Relaxed crystal structures

Cu2ZnSnSe3S (P1), relaxed in HSE06:
{"group": "P1", "cell": {"a": 5.659, "b": 5.668, "c": 6.902, "alpha": 114.09, "beta": 113.93, "gamma": 90.19}, "sites": [["Cu", "1a", 0, 0, 0], ["Cu", "1a", 0.2928, 0.7629, 0.527], ["Zn", "1a", 0.5264, 0.4827, 0.0079], ["Sn", "1a", 0.7689, 0.2402, 0.5145], ["Se", "1a", 0.1569, 0.6341, 0.7731], ["Se", "1a", 0.3793, 0.3714, 0.256], ["Se", "1a", 0.9075, 0.8575, 0.2563], ["S", "1a", 0.6457, 0.1182, 0.768]]}

CuGa3As2Se2 (P-4m2), relaxed in HSE06:
{"group": "P-4m2", "cell": {"a": 3.988, "c": 11.352}, "sites": [["Cu", "1a", 0, 0, 0], ["Se", "2g", 0, 0.5, 0.1226], ["Ga", "2f", 0.5, 0.5, 0.2494], ["As", "2g", 0, 0.5, 0.6257], ["Ga", "1d", 0, 0, 0.5]]}

CuTlSi2As4 (I-4), relaxed in HSE06:
{"group": "I-4", "cell": {"a": 5.739, "c": 11.005}, "sites": [["Tl", "2a", 0, 0, 0], ["Cu", "2c", 0, 0.5, 0.25], ["Si", "2d", 0, 0.5, 0.75], ["Si", "2b", 0, 0, 0.5], ["As", "8g", 0.2754, 0.2714, 0.1359]]}

CuIn2Si2As5 (P1), relaxed in HSE06:
{"group": "P1", "cell": {"a": 7.073, "b": 5.752, "c": 6.937, "alpha": 65.62, "beta": 81.31, "gamma": 65.95}, "sites": [["Cu", "1a", 0, 0, 0], ["In", "1a", 0.2092, 0.1813, 0.3922], ["In", "1a", 0.4258, 0.3893, 0.8074], ["Si", "1a", 0.626, 0.6057, 0.1946], ["Si", "1a", 0.8179, 0.7961, 0.5972], ["As", "1a", 0.3176, -0.0033, 0.0896], ["As", "1a", 0.5415, 0.2432, 0.4766], ["As", "1a", 0.7404, 0.4599, 0.9055], ["As", "1a", 0.8997, 0.6727, 0.2964], ["As", "1a", 0.0887, 0.8402, 0.7176]]}

CuCdSi3As5 (P1), relaxed in HSE06:
{"group": "P1", "cell": {"a": 6.913, "b": 5.64, "c": 6.766, "alpha": 65.51, "beta": 81.46, "gamma": 65.98}, "sites": [["Cu", "1a", 0, 0, 0], ["Cd", "1a", 0.2005, 0.1791, 0.4162], ["Si", "1a", 0.4117, 0.381, 0.8182], ["Si", "1a", 0.6111, 0.6108, 0.207], ["Si", "1a", 0.8035, 0.7823, 0.6146], ["As", "1a", 0.3101, 0.0291, 0.0863], ["As", "1a", 0.5273, 0.2499, 0.513], ["As", "1a", 0.7063, 0.4403, 0.9167], ["As", "1a", 0.892, 0.6747, 0.305], ["As", "1a", 0.1, 0.7929, 0.7368]]}

CuCdGeSi2As5 (P1), relaxed in HSE06:
{"group": "P1", "cell": {"a": 6.958, "b": 5.677, "c": 6.811, "alpha": 65.61, "beta": 81.56, "gamma": 66.07}, "sites": [["Cu", "1a", 0, 0, 0], ["Cd", "1a", 0.2008, 0.1787, 0.4101], ["Si", "1a", 0.4101, 0.3844, 0.8162], ["Si", "1a", 0.6073, 0.6136, 0.2028], ["Ge", "1a", 0.8019, 0.7838, 0.611], ["As", "1a", 0.3101, 0.0319, 0.0808], ["As", "1a", 0.5181, 0.2634, 0.5082], ["As", "1a", 0.7043, 0.4324, 0.9214], ["As", "1a", 0.8927, 0.6707, 0.2942], ["As", "1a", 0.1054, 0.7983, 0.7363]]}

CuZnGeSi2As5 (P1), relaxed in HSE06:
{"group": "P1", "cell": {"a": 6.844, "b": 5.578, "c": 6.755, "alpha": 65.72, "beta": 81.21, "gamma": 66.03}, "sites": [["Cu", "1a", 0, 0, 0], ["Zn", "1a", 0.1992, 0.1884, 0.4038], ["Si", "1a", 0.4034, 0.3982, 0.8087], ["Si", "1a", 0.6004, 0.6211, 0.2004], ["Ge", "1a", 0.8021, 0.7941, 0.6016], ["As", "1a", 0.3008, 0.0509, 0.0911], ["As", "1a", 0.501, 0.267, 0.5005], ["As", "1a", 0.7021, 0.4412, 0.9154], ["As", "1a", 0.9016, 0.654, 0.2939], ["As", "1a", 0.1057, 0.8312, 0.7146]]}

CuBeGe2SiAs5 (P1), relaxed in HSE06:
{"group": "P1", "cell": {"a": 6.728, "b": 5.493, "c": 6.712, "alpha": 65.82, "beta": 80.59, "gamma": 65.96}, "sites": [["Cu", "1a", 0, 0, 0], ["Be", "1a", 0.1962, 0.2024, 0.395], ["Ge", "1a", 0.3926, 0.4165, 0.8], ["Si", "1a", 0.5938, 0.6287, 0.1978], ["Ge", "1a", 0.8022, 0.8105, 0.5866], ["As", "1a", 0.2878, 0.0637, 0.1114], ["As", "1a", 0.4807, 0.2682, 0.4836], ["As", "1a", 0.7066, 0.4547, 0.908], ["As", "1a", 0.9125, 0.6331, 0.2931], ["As", "1a", 0.0983, 0.885, 0.6855]]}

CuZnGeSi2As5 (Cm), relaxed in HSE06:
{"group": "Cm", "cell": {"a": 20.326, "b": 3.908, "c": 5.643, "beta": 106.18}, "sites": [["Cu", "2a", 0, 0, 0.005], ["Zn", "2a", 0.1989, 0, 0.197], ["Si", "2a", 0.4077, 0, 0.3902], ["Si", "2a", 0.5979, 0, 0.6024], ["Ge", "2a", 0.8006, 0, 0.7805], ["As", "2a", 0.0037, 0.5, 0.2453], ["As", "2a", 0.1957, 0.5, 0.4481], ["As", "2a", 0.4049, 0.5, 0.6435], ["As", "2a", 0.5975, 0.5, 0.8472], ["As", "2a", 0.8054, 0.5, 0.0547]]}
